Relaxed crystal structures

MgZn2O3 (Imm2), relaxed in HSE06:
{"group": "Imm2", "cell": {"a": 3.237, "b": 9.686, "c": 4.55}, "sites": [["Mg", "2a", 0, 0, 0], ["Zn", "4d", 0, 0.3335, 0.9965], ["O", "2b", 0, 0.5, 0.7439], ["O", "4d", 0, 0.1654, 0.7488]]}

Zn2TaN3 (P31m), relaxed in HSE06:
{"group": "P31m", "cell": {"a": 5.839, "c": 5.231}, "sites": [["Zn", "1a", 0, 0, 0.5], ["Ta", "2b", "1/3", "2/3", 0.4837], ["Zn", "3c", 0.3198, 0, -0.0338], ["N", "1a", 0, 0, 0.8705], ["N", "2b", "1/3", "2/3", 0.8396], ["N", "3c", 0.3542, 0, 0.3707]]}

Zn5Te4S (Imm2), relaxed in HSE06:
{"group": "Imm2", "cell": {"a": 4.252, "b": 21.278, "c": 5.98}, "sites": [["Zn", "2a", 0, 0, 0], ["Zn", "4d", 0, 0.2007, 0.05], ["Zn", "4d", 0, 0.4109, 0.0515], ["Te", "4d", 0, 0.0953, 0.2878], ["Te", "4d", 0, 0.3045, 0.2907], ["S", "2b", 0, 0.5, 0.2898]]}

CdZn2Te3 (Cc), relaxed in HSE06:
{"group": "Cc", "cell": {"a": 7.691, "b": 13.341, "c": 7.677, "beta": 109.25}, "sites": [["Cd", "4a", 0, 0.086, 0], ["Zn", "4a", 0.0004, 0.4169, 0.0008], ["Zn", "4a", 0.0009, 0.2536, 0.5015], ["Te", "4a", 0.1104, 0.418, 0.3695], ["Te", "4a", 0.1323, 0.259, 0.871], ["Te", "4a", 0.135, 0.0917, 0.3887]]}

Zn2SbN3 (Cmc21), relaxed in HSE06:
{"group": "Cmc2_1", "cell": {"a": 10.009, "b": 5.762, "c": 5.384}, "sites": [["Zn", "8b", 0.1723, 0.1621, 0], ["Sb", "4a", 0, 0.3227, 0.4893], ["N", "4a", 0, 0.3457, 0.8648], ["N", "8b", 0.1632, 0.1696, 0.3775]]}
